Relaxed structures from a DFT study of SiHCH3 adsorbed on Si-terminated IrSi(011) (axes b < a < c)

They can include metastable forms and reference structures, such as a clean host or a free molecule. Learned potentials proposed many of the starting structures, and made any amorphous part.

A slab (CH4Ir48Si49), relaxed in rev-vdW-DF2 with the first 48 atoms held:
102
Lattice="13.176 0 0 -5.5698 11.9409 0 0 0 25" pbc="T T F"
Si 6.923 2.416 6
Si -0.296 2.818 6
Si 2.237 5.401 6
Si 8.194 5.803 6
Si -2.449 8.386 6
Si 3.507 8.788 6
Si 6.04 11.371 6
Si -1.179 11.774 6
Ir 0.398 0.6 6.788
Ir 4.62 2.107 6.788
Ir 8.888 3.585 6.788
Ir -0.066 5.092 6.788
Ir 4.201 6.571 6.788
Ir 8.423 8.078 6.788
Ir -0.485 9.556 6.788
Ir 3.737 11.063 6.788
Ir 6.696 0.194 7.05
Ir 10.963 1.672 7.05
Ir 2.009 3.179 7.05
Ir 6.277 4.657 7.05
Ir -2.677 6.164 7.05
Ir 1.59 7.643 7.05
Ir 5.812 9.15 7.05
Ir -3.096 10.628 7.05
Si 2.703 0.961 7.837
Si 8.66 1.364 7.837
Si 11.193 3.947 7.837
Si 3.973 4.349 7.837
Si 6.506 6.932 7.837
Si -0.713 7.334 7.837
Si 1.82 9.917 7.837
Si 7.777 10.319 7.837
Si 12.434 0.724 8.916
Si 5.215 1.126 8.916
Si 7.747 3.709 8.916
Si 0.528 4.111 8.916
Si 3.061 6.694 8.916
Si 9.018 7.096 8.916
Si -1.625 9.68 8.916
Si 4.331 10.082 8.916
Ir 10.131 0.415 9.704
Ir 1.222 1.894 9.704
Ir 5.444 3.401 9.704
Ir 9.712 4.879 9.704
Ir 0.758 6.386 9.704
Ir 5.025 7.864 9.704
Ir -3.929 9.371 9.704
Ir 0.339 10.849 9.704
Ir 7.524 1.508 9.917
Ir -1.38 2.97 9.907
Ir 2.845 4.496 9.918
Ir 7.122 5.987 9.949
Ir 2.429 8.941 9.914
Ir 6.641 10.466 9.906
Ir -2.26 11.934 9.914
Ir -1.848 7.464 9.963
Si 3.512 2.278 10.741
Si 9.507 2.651 10.733
Si -1.154 5.243 10.721
Si 7.32 8.261 10.715
Si 0.149 8.623 10.741
Si 2.629 11.23 10.738
Si -4.555 11.614 10.744
Si 4.83 5.625 10.768
Si 0.108 2.157 11.881
Si 6.129 2.514 11.882
Si 8.587 5.138 11.866
Si 1.453 5.497 11.879
Si 3.914 8.097 11.882
Si -3.244 8.463 11.876
Si -0.774 11.099 11.88
Si 5.258 11.437 11.877
Ir 5.994 9.207 12.541
Ir 6.85 0.288 12.586
Ir 10.983 1.834 12.581
Ir 2.155 3.283 12.589
Ir 6.298 4.828 12.643
Ir 1.617 7.826 12.612
Ir -3.085 10.803 12.586
Ir 4.191 1.346 12.797
Ir 8.376 2.874 12.789
Ir -0.508 4.355 12.803
Ir 3.687 5.864 12.825
Ir -2.584 6.269 12.763
Ir -1 8.847 12.781
Ir 3.321 10.29 12.787
Ir 7.49 11.843 12.806
Ir 7.985 7.309 13.001
Si 9.103 0.63 13.408
Si 1.862 1.065 13.41
Si 4.41 3.62 13.432
Si 10.357 3.993 13.411
Si -0.248 6.621 13.426
Si 8.208 9.632 13.419
Si 0.973 10.018 13.409
Si 5.647 7.019 13.461
Si 9.384 6.577 14.785
H 8.893 5.341 15.494
H -2.717 8.667 15.621
C -3.109 7.749 16.084
H -2.29 7.255 16.631
H 9.285 8.015 16.812

A slab (CH4Ir48Si49), relaxed in rev-vdW-DF2 with the first 48 atoms held:
102
Lattice="13.176 0 0 -5.5698 11.9409 0 0 0 25" pbc="T T F"
Si 6.923 2.416 6
Si -0.296 2.818 6
Si 2.237 5.401 6
Si 8.194 5.803 6
Si -2.449 8.386 6
Si 3.507 8.788 6
Si 6.04 11.371 6
Si -1.179 11.774 6
Ir 0.398 0.6 6.788
Ir 4.62 2.107 6.788
Ir 8.888 3.585 6.788
Ir -0.066 5.092 6.788
Ir 4.201 6.571 6.788
Ir 8.423 8.078 6.788
Ir -0.485 9.556 6.788
Ir 3.737 11.063 6.788
Ir 6.696 0.194 7.05
Ir 10.963 1.672 7.05
Ir 2.009 3.179 7.05
Ir 6.277 4.657 7.05
Ir -2.677 6.164 7.05
Ir 1.59 7.643 7.05
Ir 5.812 9.15 7.05
Ir -3.096 10.628 7.05
Si 2.703 0.961 7.837
Si 8.66 1.364 7.837
Si 11.193 3.947 7.837
Si 3.973 4.349 7.837
Si 6.506 6.932 7.837
Si -0.713 7.334 7.837
Si 1.82 9.917 7.837
Si 7.777 10.319 7.837
Si 12.434 0.724 8.916
Si 5.215 1.126 8.916
Si 7.747 3.709 8.916
Si 0.528 4.111 8.916
Si 3.061 6.694 8.916
Si 9.018 7.096 8.916
Si -1.625 9.68 8.916
Si 4.331 10.082 8.916
Ir 10.131 0.415 9.704
Ir 1.222 1.894 9.704
Ir 5.444 3.401 9.704
Ir 9.712 4.879 9.704
Ir 0.758 6.386 9.704
Ir 5.025 7.864 9.704
Ir -3.929 9.371 9.704
Ir 0.339 10.849 9.704
Ir 7.517 1.495 9.905
Ir 2.839 4.489 9.915
Ir 7.115 5.968 9.915
Ir -1.856 7.47 9.914
Ir 2.429 8.946 9.916
Ir -2.248 11.937 9.904
Ir 11.784 2.966 9.964
Ir 6.67 10.491 9.97
Si 3.521 2.275 10.744
Si 9.478 2.661 10.717
Si -1.181 5.268 10.744
Si 4.824 5.637 10.736
Si 0.133 8.621 10.735
Si 2.626 11.227 10.732
Si -4.518 11.62 10.701
Si 7.303 8.246 10.759
Si 0.089 2.133 11.863
Si 6.15 2.491 11.88
Si 8.607 5.123 11.877
Si 1.445 5.469 11.88
Si 3.918 8.099 11.883
Si -3.253 8.449 11.879
Si -0.794 11.082 11.879
Si 5.242 11.451 11.872
Ir -3.123 10.797 12.543
Ir 6.829 0.272 12.579
Ir 2.152 3.248 12.585
Ir 6.301 4.82 12.579
Ir -2.528 6.257 12.614
Ir 1.601 7.81 12.58
Ir 5.945 9.226 12.628
Ir 4.2 1.336 12.802
Ir 11.014 1.793 12.841
Ir 8.406 2.868 12.8
Ir -0.497 4.321 12.786
Ir 3.684 5.846 12.788
Ir 7.992 7.3 12.813
Ir -1.014 8.841 12.785
Ir 3.297 10.289 12.791
Ir 7.464 11.79 12.904
Si 9.042 0.616 13.417
Si 1.883 1.04 13.394
Si 4.414 3.619 13.408
Si 10.342 4.066 13.436
Si -0.269 6.601 13.415
Si 5.653 7.009 13.423
Si 0.96 9.997 13.409
Si 8.211 9.562 13.454
Si 12.131 1.041 14.775
H -0.158 2.05 15.448
H 5.175 11.108 15.664
C 5.766 11.922 16.108
H 10.685 0.598 16.748
H 6.549 11.482 16.746

A slab (CH4Ir48Si49), relaxed in rev-vdW-DF2 with the first 48 atoms held:
102
Lattice="13.176 0 0 -5.5698 11.9409 0 0 0 25" pbc="T T F"
Si 6.923 2.416 6
Si -0.296 2.818 6
Si 2.237 5.401 6
Si 8.194 5.803 6
Si -2.449 8.386 6
Si 3.507 8.788 6
Si 6.04 11.371 6
Si -1.179 11.774 6
Ir 0.398 0.6 6.788
Ir 4.62 2.107 6.788
Ir 8.888 3.585 6.788
Ir -0.066 5.092 6.788
Ir 4.201 6.571 6.788
Ir 8.423 8.078 6.788
Ir -0.485 9.556 6.788
Ir 3.737 11.063 6.788
Ir 6.696 0.194 7.05
Ir 10.963 1.672 7.05
Ir 2.009 3.179 7.05
Ir 6.277 4.657 7.05
Ir -2.677 6.164 7.05
Ir 1.59 7.643 7.05
Ir 5.812 9.15 7.05
Ir -3.096 10.628 7.05
Si 2.703 0.961 7.837
Si 8.66 1.364 7.837
Si 11.193 3.947 7.837
Si 3.973 4.349 7.837
Si 6.506 6.932 7.837
Si -0.713 7.334 7.837
Si 1.82 9.917 7.837
Si 7.777 10.319 7.837
Si 12.434 0.724 8.916
Si 5.215 1.126 8.916
Si 7.747 3.709 8.916
Si 0.528 4.111 8.916
Si 3.061 6.694 8.916
Si 9.018 7.096 8.916
Si -1.625 9.68 8.916
Si 4.331 10.082 8.916
Ir 10.131 0.415 9.704
Ir 1.222 1.894 9.704
Ir 5.444 3.401 9.704
Ir 9.712 4.879 9.704
Ir 0.758 6.386 9.704
Ir 5.025 7.864 9.704
Ir -3.929 9.371 9.704
Ir 0.339 10.849 9.704
Ir 7.525 1.502 9.915
Ir -1.375 2.981 9.918
Ir 2.843 4.489 9.909
Ir 7.104 5.963 9.916
Ir -1.859 7.465 9.907
Ir 2.43 8.954 9.9
Ir 6.642 10.458 9.919
Ir -2.258 11.933 9.912
Si 3.525 2.267 10.729
Si 9.505 2.657 10.744
Si 7.318 8.236 10.748
Si 0.11 8.635 10.698
Si 2.626 11.233 10.731
Si -4.551 11.603 10.738
Si -1.191 5.269 10.753
Si 4.783 5.645 10.813
Si 1.429 5.451 11.838
Si 0.101 2.116 11.873
Si 6.141 2.493 11.876
Si 8.601 5.131 11.889
Si 3.957 8.095 11.852
Si -3.22 8.437 11.893
Si -0.77 11.06 11.884
Si 5.265 11.453 11.883
Ir 2.169 3.248 12.539
Ir 1.679 7.788 12.465
Ir 6.84 0.27 12.588
Ir 10.974 1.846 12.597
Ir 6.261 4.85 12.599
Ir -2.514 6.232 12.63
Ir 5.96 9.23 12.61
Ir -3.064 10.782 12.573
Ir 4.198 1.324 12.797
Ir 8.364 2.879 12.797
Ir -0.477 4.303 12.758
Ir 7.995 7.308 12.816
Ir -0.964 8.765 12.785
Ir 3.316 10.29 12.776
Ir 7.503 11.822 12.805
Ir 3.648 5.865 13.095
Si 9.094 0.629 13.399
Si 1.873 1.042 13.414
Si 4.423 3.597 13.415
Si 10.354 4.032 13.428
Si 8.229 9.588 13.408
Si 0.974 9.98 13.381
Si 5.687 7.03 13.48
Si -0.259 6.549 13.659
H 2.795 5.543 14.685
Si 1.854 6.905 14.664
H 3.258 8.469 15.98
C 2.318 7.929 16.167
H 1.526 8.665 16.375
H 2.44 7.289 17.052
